Relaxed structures from a DFT study of the reaction Si-O + H2O → Si-OH + H-O of one molecule with one Si-O bond in organosilicate glass (SiCOH) with CH2 as a quarter of its bridges (modelled as Si32C16O48H32)

They can include metastable forms, forms that only their symmetry keeps from distorting, and reference structures, such as a clean host or a free molecule. Many lattices were held, and may come from another functional. Learned potentials proposed many of the starting structures, and made any amorphous part.

A cell of the film after the reaction (16 C, 34 H, 49 O and 32 Si atoms), relaxed in r2SCAN+rVV10:
131
Lattice="11.7516 0.0653 0.281 0.067 12.158 -0.0849 0.2799 -0.0834 11.991" pbc="T T T"
H 5.037 3.392 0.096
H 4.545 8.061 0.105
O 9.632 11.081 0.159
C 4.54 11.615 0.274
H 5.105 0.354 0.406
Si 2.643 6.564 0.648
C 4.395 7.15 0.702
O 2.039 0.567 0.769
Si 8.02 7.239 0.78
C 5.152 4.153 0.879
O 7.233 10.45 0.969
Si 1.713 2.098 1.168
O 1.574 7.672 1.197
O 0.15 10.902 1.208
H 6.049 3.88 1.452
O 2.613 5.25 1.638
O 9.225 6.524 1.604
Si 10.294 11.168 1.648
H 4.629 7.4 1.741
O 0.274 2.112 1.848
O 7.079 8.007 1.885
H 9.346 1.302 2.047
Si 3.702 4.113 2.042
Si 4.188 11.046 2.01
O 2.898 2.693 2.103
O 2.682 10.457 2.108
Si 6.73 9.552 2.227
O 5.155 9.792 2.424
O 9.768 9.845 2.471
Si 1.129 10.692 2.517
C 9.831 0.559 2.695
Si 0.994 7.765 2.711
Si 9.903 6.46 3.09
O 11.471 6.851 3.065
O 0.611 9.273 3.142
O 4.382 0.075 3.185
Si 11.382 1.34 3.397
H 9.114 0.305 3.486
O 4.267 4.387 3.548
O 9.795 4.911 3.6
O 7.48 9.918 3.621
O 2.183 7.317 3.689
C 0.859 12.103 3.652
Si 9.04 9.449 3.869
H 1.743 0.423 4.002
H 4.762 6.848 4.094
C 9.083 7.649 4.242
H 0.692 2.885 4.403
H 8.028 7.385 4.361
H 0.45 11.737 4.604
Si 4.583 0.542 4.726
C 11.394 2.619 4.724
O 6.436 3.28 4.693
Si 4.833 3.558 4.814
H 7.061 0.727 4.896
O 4.122 2.114 4.886
Si 10.278 4.049 4.903
H 7.565 5.692 4.94
C 4.517 7.094 5.136
O 9.614 10.317 5.116
Si 2.665 7.032 5.199
H 9.565 7.487 5.216
H 4.797 8.145 5.291
H 6.497 11.347 5.396
C 6.253 0.273 5.481
O 8.969 3.353 5.582
O 1.923 5.634 5.613
O 3.594 11.879 5.588
H 11.265 2.11 5.689
O 10.994 5.158 5.886
Si 7.425 3.665 5.972
C 7.244 5.51 5.97
O 4.661 4.513 6.148
O 2.102 8.161 6.247
Si 5.494 5.997 6.258
Si 0.606 5.237 6.49
H 7.912 6.061 6.638
O 11.282 8.885 6.608
Si 10.207 10.102 6.612
O 11.004 11.474 6.989
O 2.136 1.4 7.146
O 0.964 3.77 7.063
Si 3.269 0.245 7.193
Si 6.244 0.903 7.25
Si 0.782 8.229 7.2
H 8.005 9.309 7.421
C 6.963 2.627 7.459
O 4.669 0.866 7.738
H 3.612 4.897 7.674
O 5.614 6.682 7.731
Si 1.028 2.368 7.802
C 0.329 6.533 7.778
C 8.878 9.798 7.875
O 11.321 1.723 8.031
O 2.823 11.159 7.993
H 7.872 2.519 8.069
H 6.249 3.188 8.079
H 4.778 6.856 8.182
O 7.102 12.028 8.165
Si 10.975 0.2 8.438
O 3.348 5.504 8.392
H 11.042 6.577 8.411
O 1.092 9.221 8.454
H 0.978 6.279 8.624
H 9.296 9.066 8.582
Si 8.328 11.265 8.88
Si 1.675 10.636 9.021
O 9.521 0.139 9.131
O 0.443 11.712 9.054
O 1.383 2.621 9.346
Si 3.734 5.126 9.935
O 3.782 3.499 10.021
O 3.22 0.97 10.396
Si 2.601 2.463 10.373
O 5.22 5.593 10.436
H 2.226 6.929 10.385
O 7.913 10.803 10.39
H 8.503 8.03 10.537
H 3.131 9.635 10.656
C 2.386 10.442 10.704
H 1.502 5.422 10.949
C 2.439 5.994 10.928
H 10.027 8.223 11.402
H 1.604 10.101 11.394
Si 3.216 11.932 11.447
C 8.939 8.348 11.493
Si 8.574 10.161 11.732
H 5.398 10.779 11.723
O 1.974 2.887 11.8
Si 5.736 5.708 12.005
O 7.336 6.06 12.048

A cell of the film after the gas was taken out (16 C, 32 H, 48 O and 32 Si atoms), relaxed in r2SCAN+rVV10:
128
Lattice="11.7516 0.0653 0.281 0.067 12.158 -0.0849 0.2799 -0.0834 11.991" pbc="T T T"
H 5.158 3.241 0.147
H 4.824 7.933 0.134
O 7.247 5.936 0.151
C 4.564 11.601 0.154
H 5.151 0.321 0.329
Si 2.811 6.538 0.524
O 1.993 0.581 0.604
C 4.586 7.019 0.695
Si 8.148 7.155 0.741
C 5.254 4.009 0.927
O 7.265 10.359 0.892
Si 1.704 2.113 1.038
O 1.738 7.612 1.14
O 0.165 10.813 1.111
O 2.686 5.173 1.428
O 9.445 6.589 1.53
Si 10.31 11.075 1.545
H 6.104 3.714 1.557
H 9.386 1.225 1.787
O 0.286 2.156 1.779
H 4.767 7.23 1.754
O 7.179 7.917 1.825
Si 4.234 10.956 1.862
O 2.904 2.639 1.994
Si 3.723 4.048 1.976
O 2.702 10.465 1.978
Si 6.748 9.449 2.133
O 5.159 9.656 2.244
O 9.781 9.792 2.429
Si 1.155 10.667 2.418
C 9.831 0.514 2.495
Si 1.159 7.723 2.659
Si 10.048 6.451 3.042
O 4.574 12.091 2.973
O 11.629 6.813 3.073
O 0.724 9.228 3.066
H 9.068 0.307 3.258
Si 11.332 1.335 3.266
O 4.157 4.374 3.515
O 9.858 4.894 3.495
O 7.457 9.828 3.546
C 0.833 12.105 3.527
O 2.372 7.314 3.651
Si 9.022 9.379 3.807
H 1.71 0.439 3.883
C 9.136 7.576 4.197
H 8.108 7.195 4.279
H 0.429 11.733 4.48
Si 4.623 0.422 4.592
O 4.201 1.992 4.629
H 0.427 2.734 4.57
C 11.122 2.517 4.69
H 4.981 6.725 4.695
Si 4.715 3.504 4.76
O 6.344 3.521 4.786
H 7.068 0.669 4.882
Si 10.152 4.075 4.875
O 9.569 10.276 5.046
Si 2.624 7.018 5.221
H 9.611 7.443 5.178
H 6.547 11.251 5.311
C 6.256 0.167 5.423
O 3.563 11.818 5.425
O 1.807 5.645 5.54
H 10.857 1.918 5.573
O 8.773 3.708 5.641
C 4.416 6.92 5.618
O 10.945 5.148 5.832
H 4.737 7.901 5.993
Si 7.239 3.75 6.16
O 4.259 4.165 6.169
O 1.982 8.182 6.175
Si 0.535 5.221 6.448
H 7.198 6.219 6.38
O 11.178 8.835 6.593
Si 10.13 10.071 6.552
Si 4.868 5.566 6.799
O 2.047 1.381 6.914
C 6.727 5.381 6.911
O 10.932 11.44 6.926
Si 3.173 0.218 7.006
O 0.888 3.758 7.024
Si 6.162 0.782 7.191
Si 0.699 8.215 7.169
H 7.905 9.319 7.292
C 6.958 2.438 7.459
O 4.566 0.818 7.593
Si 0.989 2.322 7.692
C 0.316 6.505 7.762
C 8.781 9.761 7.786
O 2.674 11.168 7.821
H 7.952 2.229 7.886
O 11.267 1.695 7.968
H 7.069 5.423 7.954
O 4.147 5.777 8.249
O 6.935 11.893 8.16
H 6.388 2.906 8.277
Si 10.886 0.18 8.369
O 1.014 9.211 8.418
H 11.065 6.52 8.486
H 9.167 8.991 8.469
H 1.033 6.269 8.56
Si 8.239 11.208 8.814
Si 1.597 10.65 8.925
O 9.403 0.129 9.011
O 0.332 11.686 9.007
O 1.423 2.496 9.226
O 3.742 3.631 9.771
Si 4.046 5.233 9.777
Si 2.663 2.529 10.239
H 2.586 7.134 10.25
O 3.376 1.073 10.329
O 7.898 10.729 10.331
H 3.202 9.735 10.438
O 5.516 5.411 10.466
H 8.335 7.922 10.479
H 1.766 5.618 10.629
C 2.428 10.508 10.555
C 2.725 6.146 10.716
H 9.965 8.104 11.126
H 1.714 10.125 11.296
Si 3.258 11.991 11.32
C 8.902 8.24 11.365
Si 8.582 10.054 11.641
H 5.402 10.787 11.55
O 2.021 2.929 11.675
O 9.947 10.846 12.043
Si 5.922 5.539 12.059

A cell of the film with the gas or its products, at a minimum along the reaction's path (16 C, 34 H, 49 O and 32 Si atoms), relaxed in r2SCAN+rVV10:
131
Lattice="11.8382 0.1619 0.2626 0.1612 11.999 0.07 0.2624 0.0721 12.0268" pbc="T T T"
O 8.119 4.101 0.404
H 9.22 1.139 0.518
H 9.784 10.132 0.716
H 1.389 0.928 0.811
O 4.803 1.465 0.75
O 8.389 6.648 0.877
O 2.441 9.841 0.898
H 7.438 11.55 0.967
O 9.661 0.738 1.286
H 4.13 3.899 1.304
H 10.492 1.221 1.379
Si 8.555 8.152 1.509
Si 5.914 9.718 1.49
H 7.293 2.51 1.65
Si 8.085 5.217 1.592
C 6.703 11.366 1.759
O 7.053 8.641 1.904
Si 5.621 0.919 2.068
H 1.109 4.887 2.064
O 6.63 5.153 2.296
C 4.096 4.098 2.383
H 10.329 4.842 2.406
H 2.475 7.4 2.411
O 4.611 9.529 2.436
Si 2.995 9.698 2.409
H 3.927 5.184 2.487
C 6.701 2.316 2.551
H 0.262 3.49 2.749
H 7.317 11.198 2.661
O 2.34 1.735 2.812
C 1.047 4.23 2.941
C 9.363 4.99 2.911
H 10.559 8.368 2.901
Si 5.837 3.897 3.049
H 1.105 8.339 2.989
C 9.521 8.074 3.109
C 2.192 8.214 3.095
Si 2.644 3.312 3.199
O 2.574 11.07 3.165
O 4.61 0.577 3.32
H 7.415 2.015 3.323
H 9.18 4.081 3.499
Si 3.013 0.475 3.624
H 9.12 8.851 3.775
Si 9.657 6.46 4.041
Si 0.642 5.204 4.45
O 11.212 6.361 4.542
O 3.019 3.323 4.796
Si 2.475 7.621 4.8
C 6.037 4.136 4.9
O 1.929 6.1 4.856
H 6.919 0.788 5.032
H 7.007 4.656 4.974
H 5.286 4.866 5.243
O 4.051 7.589 5.204
C 2.628 0.621 5.407
O 8.71 6.418 5.383
H 1.545 0.473 5.514
H 8.26 1.822 5.537
O 0.338 4.174 5.676
O 1.692 8.569 5.85
H 8.933 10.685 5.798
C 7.3 1.396 5.864
Si 3.118 2.269 6.036
H 3.272 11.806 6.02
O 6.513 7.637 6.072
Si 6.132 2.803 6.203
Si 4.989 8 6.445
O 4.643 2.241 6.575
Si 7.907 7.04 6.645
O 4.819 9.576 6.761
C 9.127 11.004 6.835
H 10.022 11.645 6.771
Si 0.992 4.018 7.143
Si 7.608 0.195 7.242
O 2.12 2.859 7.181
Si 0.916 8.947 7.204
O 11.169 9.065 7.184
O 8.719 8.233 7.358
O 6.729 3.46 7.573
O 1.674 5.414 7.616
O 1.325 10.47 7.603
O 6.342 11.479 7.615
Si 9.692 9.476 7.719
O 7.595 5.928 7.78
O 4.542 7.211 7.779
Si 5.084 10.581 8.009
O 3.739 11.443 8.248
O 11.637 3.836 8.444
O 1.306 7.892 8.382
O 8.067 0.929 8.636
Si 6.873 4.703 8.564
Si 2.207 11.186 8.773
Si 1.596 6.381 8.92
O 1.469 0.659 9.106
O 5.396 5.127 9.097
Si 4.582 6.515 9.233
O 9.824 9.665 9.339
H 3.881 2.311 9.359
O 5.39 9.784 9.37
O 3.041 6.31 9.686
O 7.743 4.265 9.848
Si 11.662 4.127 10.048
H 2.802 9.207 10.099
Si 7.685 0.758 10.192
H 11.199 6.489 10.156
C 2.161 10.085 10.233
C 12.119 5.91 10.328
O 5.344 7.406 10.348
O 7.615 8.799 10.344
O 6.095 0.835 10.419
Si 1.799 1.604 10.429
C 3.57 2.194 10.407
H 1.134 9.719 10.36
O 0.864 2.936 10.469
Si 6.012 8.865 10.534
O 10.207 3.809 10.641
Si 8.88 9.776 10.664
O 8.391 11.332 10.812
H 3.613 3.195 10.856
O 8.394 1.96 11.043
Si 8.661 3.575 10.968
H 0.57 5.917 11.11
Si 4.72 1.045 11.264
O 4.176 11.591 11.485
Si 2.669 11.002 11.726
H 0.374 0.211 11.865
C 1.434 0.499 11.885
H 10.606 8.707 12.009
O 5.709 9.439 11.998
C 9.698 9.281 12.253

A cell of the film with the gas or its products, at a minimum along the reaction's path (16 C, 34 H, 49 O and 32 Si atoms), relaxed in r2SCAN+rVV10:
131
Lattice="11.8382 0.1619 0.2626 0.1612 11.999 0.07 0.2624 0.0721 12.0268" pbc="T T T"
C 9.35 9.141 0.293
O 8.198 4.047 0.377
H 9.638 10.1 0.745
H 1.01 1.032 0.835
O 4.788 1.302 0.784
O 8.373 6.589 0.907
O 2.005 9.941 1.055
H 7.525 11.447 1.146
H 4.142 3.776 1.318
Si 5.869 9.68 1.452
H 7.288 2.419 1.631
Si 8.109 5.138 1.589
Si 8.451 8.083 1.561
O 6.912 8.513 1.894
C 6.723 11.257 1.866
Si 5.638 0.824 2.1
H 1.143 4.823 2.059
O 4.466 9.565 2.239
O 6.645 5.049 2.265
C 4.114 4.009 2.39
H 10.349 4.801 2.408
H 2.688 7.368 2.395
Si 2.862 9.715 2.418
C 6.719 2.23 2.548
H 3.961 5.1 2.459
H 0.282 3.448 2.771
H 7.214 11.032 2.828
O 2.356 1.68 2.901
C 9.383 4.936 2.914
Si 5.858 3.808 3.042
C 1.071 4.188 2.952
H 1.18 8.085 2.956
H 10.384 8.47 3.02
C 2.273 8.128 3.072
Si 2.662 3.267 3.242
C 9.382 8.049 3.18
H 7.429 1.941 3.33
O 2.575 11.024 3.332
O 4.635 0.514 3.375
H 9.216 4.03 3.512
Si 3.048 0.437 3.728
H 8.87 8.731 3.874
Si 9.654 6.412 4.039
Si 0.65 5.208 4.426
O 11.234 6.373 4.466
O 3.041 3.336 4.838
O 1.93 6.1 4.842
Si 2.542 7.595 4.793
C 6.086 4.066 4.883
H 7.065 4.572 4.938
H 6.944 0.69 5.125
H 5.353 4.812 5.229
O 4.093 7.471 5.283
O 8.759 6.309 5.41
C 2.708 0.643 5.521
H 8.275 1.742 5.625
H 1.635 0.454 5.654
O 0.322 4.214 5.681
O 1.736 8.644 5.738
C 7.311 1.32 5.948
H 9.228 10.858 5.973
Si 3.146 2.323 6.111
O 6.622 7.652 6.072
H 3.39 11.861 6.148
Si 6.18 2.777 6.23
Si 5.078 7.908 6.484
O 4.666 2.334 6.679
Si 8.005 7.016 6.658
O 4.733 9.452 6.826
Si 1.023 4.141 7.133
C 9.251 11.046 7.06
O 2.105 2.936 7.218
Si 1.093 9.016 7.164
H 10.094 11.745 7.202
O 8.864 8.229 7.275
O 11.327 9.033 7.331
Si 7.746 12.132 7.429
O 6.882 3.483 7.517
O 1.767 5.538 7.487
O 6.33 11.334 7.535
O 1.414 10.56 7.566
O 7.747 5.938 7.843
O 4.847 7.034 7.816
Si 9.815 9.428 7.798
Si 5.089 10.467 8.048
O 1.767 8.017 8.267
O 3.778 11.338 8.424
O 11.694 4.135 8.511
Si 7.126 4.63 8.591
O 7.817 0.855 8.816
Si 1.889 6.483 8.8
Si 2.198 11.223 8.839
O 1.501 0.734 9.128
O 5.707 5.026 9.277
Si 4.814 6.363 9.279
O 5.527 9.608 9.326
O 9.875 9.461 9.434
H 3.784 2.498 9.622
O 3.262 6.084 9.566
O 8.074 4.041 9.754
Si 11.815 4.533 10.09
C 0.669 6.056 10.071
Si 7.292 0.427 10.29
O 5.68 0.457 10.328
H 11.603 6.836 10.28
H 2.531 9.258 10.263
H 0.848 9.801 10.267
C 1.89 10.146 10.302
O 7.657 8.43 10.378
Si 1.651 1.69 10.479
O 0.672 3.03 10.485
O 5.316 7.312 10.483
Si 6.072 8.729 10.547
C 3.421 2.228 10.624
O 10.365 4.793 10.746
Si 8.826 9.526 10.675
O 8.083 10.966 10.675
O 9.838 2.334 10.954
H 10.805 2.388 11.04
Si 9.103 3.819 10.959
H 1.112 6.193 11.062
H 3.482 3.136 11.238
Si 4.502 0.913 11.355
O 7.689 1.39 11.524
H 8.659 1.495 11.62
O 3.815 11.559 11.691
Si 2.277 11.053 11.838
C 1.097 0.605 11.899
O 5.786 9.509 11.914
H 11.861 0.55 12.079
H 10.555 8.666 12.156

A cell of the film after the reaction (16 C, 34 H, 49 O and 32 Si atoms), relaxed in r2SCAN+rVV10:
131
Lattice="11.8382 0.1619 0.2626 0.1612 11.999 0.07 0.2624 0.0721 12.0268" pbc="T T T"
H 0.089 0.269 0.016
O 7.985 4.218 0.296
H 9.647 10.112 0.406
H 1.418 1.007 0.946
O 8.305 6.665 0.887
O 4.771 1.441 0.951
O 2.325 9.923 1.135
H 7.484 11.544 1.08
H 4.219 3.877 1.473
Si 8.578 8.152 1.502
Si 8.067 5.221 1.576
Si 5.955 9.683 1.553
H 7.351 2.494 1.725
C 6.727 11.339 1.847
O 7.135 8.672 2.046
Si 5.676 0.895 2.205
H 1.246 4.832 2.154
H 10.401 4.862 2.189
O 6.696 5.116 2.421
H 2.436 7.41 2.485
H 10.776 8.098 2.52
O 4.625 9.476 2.459
C 6.795 2.284 2.649
C 4.185 4.057 2.554
Si 3.019 9.694 2.576
H 4.017 5.142 2.678
H 0.373 3.408 2.751
C 9.462 4.961 2.752
H 7.312 11.132 2.761
C 9.76 8.014 2.934
O 2.447 1.683 3.045
C 1.124 4.161 3.015
H 1.1 8.38 3.095
Si 5.933 3.856 3.197
C 2.179 8.201 3.205
H 9.345 4.042 3.343
H 7.528 1.975 3.402
Si 2.731 3.276 3.367
O 4.746 0.561 3.522
O 2.725 11.023 3.461
H 9.638 8.861 3.623
Si 3.156 0.451 3.867
Si 9.709 6.424 3.891
Si 0.619 5.104 4.51
O 11.149 6.217 4.631
O 1.863 6.052 4.929
Si 2.449 7.557 4.885
O 3.11 3.361 4.964
C 6.187 4.128 5.046
O 8.525 6.502 5.021
H 7.179 4.608 5.058
H 6.909 0.861 5.228
O 4.03 7.506 5.253
H 5.482 4.919 5.353
C 2.833 0.661 5.657
O 0.323 4.014 5.693
H 1.763 0.463 5.812
H 8.31 1.803 5.755
O 6.466 7.943 5.938
H 9.101 10.843 5.874
O 1.766 8.521 5.983
C 7.335 1.41 6.08
Si 3.233 2.355 6.241
Si 7.842 7.19 6.313
H 3.529 11.888 6.28
Si 6.257 2.876 6.43
Si 4.941 8.052 6.46
O 4.736 2.441 6.856
O 4.628 9.588 6.862
O 8.851 8.237 6.969
C 9.191 11.032 6.956
H 10.058 11.708 7.055
Si 0.921 3.96 7.191
O 11.263 9.132 7.192
O 2.157 2.922 7.331
Si 0.983 8.948 7.312
O 7.437 6.076 7.393
Si 7.767 12.122 7.459
O 1.422 5.453 7.573
Si 9.735 9.403 7.641
O 6.333 11.376 7.63
O 1.43 10.45 7.737
O 6.971 3.549 7.779
O 4.628 7.2 7.8
Si 5.077 10.518 8.122
O 11.588 3.718 8.499
Si 7.014 5.008 8.497
O 1.29 7.886 8.512
O 3.802 11.432 8.508
O 8.007 0.778 8.834
Si 1.5 6.325 8.934
Si 2.247 11.17 8.952
O 5.538 5.217 9.139
O 1.499 0.65 9.243
Si 4.528 6.479 9.241
O 9.725 9.235 9.26
H 7.447 2.645 9.436
O 5.467 9.654 9.413
H 3.964 2.218 9.505
O 2.991 6.09 9.556
O 8.147 5.113 9.666
Si 11.61 4.048 10.098
H 11.114 6.43 10.157
O 7.51 8.229 10.342
H 2.752 9.2 10.331
Si 7.702 0.341 10.379
O 7.633 2.734 10.392
C 12.03 5.85 10.356
C 2.121 10.092 10.427
C 3.635 2.129 10.549
O 0.878 2.94 10.533
O 5.008 7.389 10.488
Si 8.716 9.324 10.529
H 1.082 9.747 10.519
O 7.92 10.72 10.471
Si 1.832 1.613 10.554
Si 5.967 8.687 10.6
O 10.143 3.667 10.693
O 6.159 0.642 10.75
Si 8.561 4.011 10.778
H 3.721 3.135 10.982
H 0.463 5.869 11.142
O 8.911 0.66 11.438
H 9.332 1.526 11.408
Si 4.748 0.964 11.466
O 4.15 11.535 11.716
H 10.562 8.624 11.944
Si 2.61 11.029 11.92
C 1.427 0.565 12.036
C 9.622 9.168 12.127
O 5.826 9.345 12.056

A cell of the film with the gas or its products, at a minimum along the reaction's path (16 C, 34 H, 49 O and 32 Si atoms), relaxed in r2SCAN+rVV10:
131
Lattice="11.8382 0.1619 0.2626 0.1612 11.999 0.07 0.2624 0.0721 12.0268" pbc="T T T"
C 9.351 9.132 0.283
O 1.769 6.967 0.369
H 1.942 7.922 0.436
O 8.076 4.055 0.486
O 4.774 1.442 0.817
H 9.757 10.036 0.761
H 1.275 0.893 0.91
O 8.302 6.604 0.95
O 2.312 9.746 0.982
H 7.378 11.498 1.069
H 4.085 3.87 1.383
Si 8.468 8.102 1.587
Si 5.829 9.677 1.567
Si 8.03 5.169 1.669
H 7.255 2.472 1.751
C 6.63 11.322 1.851
O 6.971 8.603 1.987
Si 5.563 0.89 2.146
H 1.098 4.949 2.158
O 6.581 5.109 2.384
C 4.048 4.077 2.46
H 10.283 4.843 2.478
H 3.889 5.167 2.546
H 2.29 7.399 2.529
O 4.515 9.496 2.501
Si 2.9 9.666 2.503
C 6.651 2.276 2.644
H 0.22 3.521 2.751
H 7.214 11.135 2.77
O 2.276 1.739 2.869
H 10.506 8.266 2.915
C 0.999 4.251 3.001
C 9.314 4.961 2.983
Si 5.78 3.862 3.136
C 9.462 8.03 3.169
C 2.078 8.22 3.23
H 0.994 8.389 3.165
O 2.493 11.083 3.174
Si 2.581 3.315 3.268
O 4.538 0.556 3.387
H 7.343 1.978 3.437
H 9.153 4.042 3.564
Si 2.936 0.471 3.671
H 9.122 8.838 3.832
Si 9.579 6.425 4.122
Si 0.564 5.174 4.53
O 11.121 6.323 4.66
O 2.957 3.3 4.867
Si 2.394 7.59 4.906
C 5.979 4.099 4.989
O 1.84 6.075 4.963
H 6.864 0.764 5.115
H 6.952 4.614 5.063
H 5.231 4.835 5.328
O 3.978 7.543 5.275
O 8.602 6.394 5.445
C 2.549 0.591 5.455
H 1.465 0.452 5.562
H 8.202 1.792 5.65
O 0.269 4.114 5.737
H 8.886 10.669 5.871
C 7.237 1.364 5.958
O 1.647 8.531 5.987
Si 3.05 2.234 6.096
H 3.188 11.769 6.063
O 6.42 7.619 6.182
Si 6.063 2.766 6.292
Si 4.888 7.964 6.531
O 4.574 2.19 6.639
Si 7.816 7.004 6.724
O 4.694 9.535 6.852
C 9.054 10.969 6.918
H 9.944 11.622 6.888
Si 0.911 3.953 7.209
Si 7.521 0.145 7.325
O 2.059 2.814 7.25
Si 0.833 8.903 7.315
O 11.092 9.024 7.264
O 8.645 8.188 7.432
O 6.639 3.416 7.676
O 1.572 5.358 7.694
O 1.229 10.43 7.713
O 6.25 11.424 7.659
Si 9.612 9.434 7.793
O 7.503 5.886 7.853
O 4.415 7.169 7.856
Si 4.987 10.549 8.085
O 3.648 11.419 8.341
O 11.558 3.733 8.498
O 1.201 7.842 8.494
O 7.961 0.856 8.732
Si 6.785 4.669 8.656
Si 2.118 11.154 8.869
Si 1.464 6.314 9.001
O 1.368 0.618 9.206
O 5.3 5.097 9.174
Si 4.471 6.471 9.305
O 9.733 9.621 9.413
O 5.301 9.757 9.45
H 3.78 2.253 9.463
O 2.925 6.245 9.772
O 7.647 4.258 9.95
Si 11.549 4.042 10.102
H 11.043 6.395 10.117
H 2.741 9.185 10.185
Si 7.564 0.689 10.287
C 2.081 10.047 10.327
C 11.959 5.835 10.364
O 5.205 7.38 10.427
O 7.517 8.738 10.41
H 1.06 9.657 10.434
O 5.963 0.695 10.48
Si 1.697 1.558 10.532
C 3.474 2.128 10.511
O 0.781 2.9 10.55
Si 5.915 8.825 10.606
O 10.097 3.669 10.665
Si 8.783 9.718 10.734
O 8.297 11.27 10.909
H 3.523 3.123 10.971
Si 8.555 3.504 11.047
O 8.196 1.92 11.129
H 0.347 5.892 11.153
Si 4.627 0.978 11.362
H 2.538 6.741 11.623
O 4.06 11.545 11.671
Si 2.546 10.957 11.838
C 1.314 0.455 11.991
H 10.49 8.587 12.051
O 5.631 9.4 12.073
H 12.081 0.372 12.238

A cell of the film with the gas or its products, at a minimum along the reaction's path (16 C, 34 H, 49 O and 32 Si atoms), relaxed in r2SCAN+rVV10:
131
Lattice="11.8382 0.1619 0.2626 0.1612 11.999 0.07 0.2624 0.0721 12.0268" pbc="T T T"
H 0.375 11.934 0.123
C 9.712 9.86 0.306
O 7.989 4.022 0.51
O 7.093 6.44 0.467
H 9.683 10.894 0.671
O 4.794 1.299 0.843
O 9.666 7.219 0.757
H 1.501 0.764 0.948
O 2.8 9.776 1.019
H 7.529 11.614 1.073
H 3.952 3.599 1.418
Si 7.629 5.299 1.493
Si 9.139 8.586 1.561
Si 6.202 9.641 1.568
H 7.224 2.542 1.77
O 7.523 8.708 1.81
C 6.834 11.348 1.879
Si 5.642 0.832 2.168
H 0.892 4.485 2.161
H 9.958 5.182 2.161
O 6.314 5.036 2.384
C 3.896 3.83 2.488
H 2.863 7.144 2.518
Si 3.319 9.489 2.521
H 3.684 4.911 2.551
O 4.948 9.312 2.561
C 6.645 2.27 2.658
C 9.043 5.378 2.739
H 1.406 8.089 2.782
H 7.461 11.234 2.78
O 2.273 1.421 3.014
C 0.882 3.926 3.106
C 2.455 7.988 3.093
Si 5.643 3.761 3.166
Si 2.488 3.028 3.345
H 11.892 3.369 3.308
H 8.87 4.456 3.325
C 9.796 8.393 3.292
O 4.667 0.477 3.441
H 7.361 2.008 3.439
H 10.865 8.636 3.358
O 2.833 10.763 3.404
Si 3.099 0.245 3.813
H 9.268 9.1 3.945
Si 9.626 6.643 3.993
O 11.141 6.208 4.443
Si 0.548 5.068 4.515
Si 2.477 7.469 4.847
O 2.9 3.119 4.93
O 1.852 5.974 4.869
C 5.853 4.089 4.999
H 6.79 4.673 5.019
H 6.832 0.826 5.076
H 5.064 4.784 5.328
O 8.753 6.594 5.389
O 4.016 7.444 5.377
H 8.167 1.899 5.538
C 2.751 0.407 5.602
H 1.691 0.153 5.735
O 0.24 4.176 5.846
O 1.626 8.447 5.826
H 9.043 10.748 5.82
C 7.242 1.424 5.9
O 6.52 7.634 6.123
Si 3.072 2.112 6.198
H 3.478 11.652 6.218
Si 6.057 2.801 6.323
Si 4.999 7.936 6.549
Si 7.94 7.102 6.689
O 4.583 2.241 6.778
H 10.076 11.723 6.845
O 4.825 9.508 6.875
C 9.194 11.061 6.865
Si 7.624 0.217 7.245
Si 0.962 8.823 7.248
O 1.967 2.649 7.272
Si 0.948 3.909 7.272
O 11.201 9.042 7.29
O 8.699 8.314 7.45
O 6.746 3.489 7.633
O 6.37 11.461 7.572
O 1.473 10.3 7.7
O 1.795 5.214 7.76
O 7.67 5.945 7.797
Si 9.728 9.529 7.772
O 4.63 7.162 7.906
Si 5.206 10.507 8.103
O 1.356 7.721 8.382
O 3.848 11.298 8.462
O 8.054 0.979 8.627
O 11.598 3.799 8.606
Si 6.973 4.723 8.622
Si 2.302 11.008 8.917
Si 1.71 6.253 9.009
O 5.527 5.133 9.244
O 1.526 0.467 9.251
Si 4.693 6.503 9.37
O 5.767 9.753 9.412
O 9.87 9.781 9.388
H 3.802 2.389 9.535
O 3.145 6.279 9.798
O 7.904 4.3 9.863
Si 7.651 0.847 10.181
Si 11.684 4.041 10.218
C 0.417 5.646 10.195
H 11.336 6.38 10.25
H 2.895 9.023 10.239
O 6.071 1.02 10.41
O 5.459 7.439 10.442
C 2.25 9.899 10.378
H 1.227 9.529 10.52
Si 1.786 1.447 10.566
C 3.499 2.173 10.569
O 0.769 2.717 10.585
O 7.87 8.727 10.641
Si 6.231 8.84 10.656
Si 8.982 9.94 10.739
O 8.213 11.363 10.761
O 10.241 3.902 10.901
O 8.442 1.968 11.037
H 3.47 3.136 11.094
Si 8.682 3.577 11.078
H 0.701 5.854 11.234
Si 4.723 1.027 11.312
O 4.261 11.527 11.386
Si 2.824 10.874 11.821
H 7.98 6.908 11.877
H 10.348 7.428 11.926
C 1.527 0.322 12.034
O 5.888 9.46 12.094
H 11.032 9.712 12.126
